Relaxed structures from a DFT study of Al substituting for Mo at the coincidence interface of tetragonal MoSi2(110) with Ti-terminated TiN(111)

They can include metastable forms and reference structures, such as a clean host or a free molecule. Learned potentials proposed many of the starting structures, and made any amorphous part.

A slab (AlMo23N27Si48Ti36, net moment 4.2 μB), relaxed in r2SCAN with the first 30 atoms held:
135
Lattice="9.0347 0 0 4.4959 7.8367 0 0 0 33.79" pbc="T T F"
N 1.582 0.814 12.535
N 4.575 0.823 12.461
N 7.62 0.825 12.458
N 3.077 3.426 12.525
N 6.094 3.425 12.522
N 9.102 3.429 12.535
N 4.577 6.044 12.522
N 7.598 6.045 12.522
N 10.599 6.021 12.461
Ti 10.594 7.78 13.434
Ti 4.599 2.537 13.63
Ti 3.063 5.188 13.63
Ti 7.581 2.528 13.669
Ti 6.103 5.179 13.734
Ti 9.111 5.2 13.676
Ti 4.539 7.78 13.669
Ti 7.618 7.778 13.676
Ti 1.567 2.552 13.761
Si 3.794 1.313 15.881
Si 8.425 1.291 15.889
Si 6.064 2.585 15.906
Si 10.635 5.1 15.881
Si 3.833 6.436 15.906
Si 8.305 6.454 15.917
Mo 3.84 3.868 16.049
Mo 8.342 3.867 16.03
Mo 6.08 7.774 16.03
Mo 10.596 7.781 15.954
Si 1.594 2.567 16.229
Si 6.069 5.159 16.208
Al 6.099 3.433 4.444
Ti 1.579 2.559 6.497
Ti 4.61 2.573 6.515
Ti 7.584 2.574 6.515
Ti 6.09 5.149 6.516
Ti 3.095 5.163 6.481
Ti 9.085 5.162 6.481
Ti 4.58 7.782 6.5
Ti 7.585 7.782 6.499
Ti 10.6 7.799 6.482
N 3.078 1.685 7.606
N 6.098 1.682 7.622
N 9.119 1.686 7.607
N 4.579 4.304 7.627
N 7.603 4.304 7.628
N 10.608 4.303 7.594
N 6.084 6.919 7.609
N 9.098 6.908 7.592
N 12.104 6.909 7.591
Ti 1.583 0.817 8.822
Ti 4.588 0.815 8.805
Ti 7.612 0.815 8.806
Ti 3.077 3.427 8.823
Ti 6.093 3.43 8.841
Ti 9.108 3.428 8.828
Ti 4.58 6.045 8.822
Ti 7.59 6.045 8.822
Ti 10.603 6.038 8.789
N 10.597 7.782 10.038
N 1.576 2.558 10.075
N 4.576 2.562 10.068
N 7.615 2.563 10.07
N 3.077 5.16 10.06
N 6.09 5.175 10.088
N 9.098 5.159 10.06
N 4.586 7.787 10.068
N 7.576 7.785 10.067
Ti 3.087 1.688 11.315
Ti 6.101 1.703 11.27
Ti 9.103 1.684 11.322
Ti 4.594 4.305 11.336
Ti 10.609 4.302 11.314
Ti 6.08 6.904 11.35
Ti 9.077 6.899 11.269
Ti 12.12 6.905 11.268
Ti 7.589 4.3 11.351
Si 2.709 0.593 18.235
Si 7.218 0.591 18.183
Mo 4.968 1.897 18.226
Si 7.224 3.209 18.236
Si 9.471 4.516 18.235
Mo 11.727 5.826 18.226
Si 4.953 7.131 18.236
Si 9.48 7.134 18.186
Mo 9.466 1.894 18.266
Si 2.727 3.223 18.307
Si 4.937 4.503 18.296
Mo 7.229 5.831 18.264
Si 3.854 1.25 20.502
Si 8.357 1.25 20.521
Si 1.558 2.545 20.527
Si 6.082 2.542 20.499
Mo 3.832 3.862 20.521
Mo 8.35 3.857 20.507
Si 6.104 5.179 20.528
Si 10.612 5.181 20.502
Si 3.807 6.471 20.499
Si 8.335 6.471 20.521
Mo 6.075 7.784 20.507
Mo 10.594 7.779 20.502
Si 2.704 0.586 22.768
Si 7.21 0.586 22.77
Mo 4.964 1.903 22.766
Mo 9.48 1.901 22.785
Si 2.714 3.215 22.78
Si 7.226 3.217 22.767
Si 4.96 4.515 22.8
Si 9.463 4.514 22.768
Mo 7.215 5.821 22.759
Mo 11.731 5.819 22.766
Si 4.962 7.127 22.768
Si 9.471 7.128 22.789
Si 3.85 1.257 25.042
Si 6.079 2.546 25.042
Mo 3.85 3.872 25.031
Mo 8.345 3.864 25.011
Si 10.616 5.175 25.042
Si 3.809 6.466 25.042
Mo 6.08 7.776 25.011
Mo 10.575 7.768 25.029
Si 8.364 1.254 25.062
Si 1.563 2.548 25.064
Si 6.132 5.194 25.109
Si 8.296 6.447 25.106
Si 2.675 0.604 27.248
Mo 4.965 1.901 27.192
Mo 9.481 1.901 27.196
Si 7.254 3.199 27.248
Si 9.465 4.48 27.247
Mo 11.73 5.82 27.192
Si 4.96 7.161 27.248
Si 7.183 0.57 27.314
Si 2.746 3.233 27.315
Si 4.932 4.499 27.295
Si 9.493 7.141 27.294
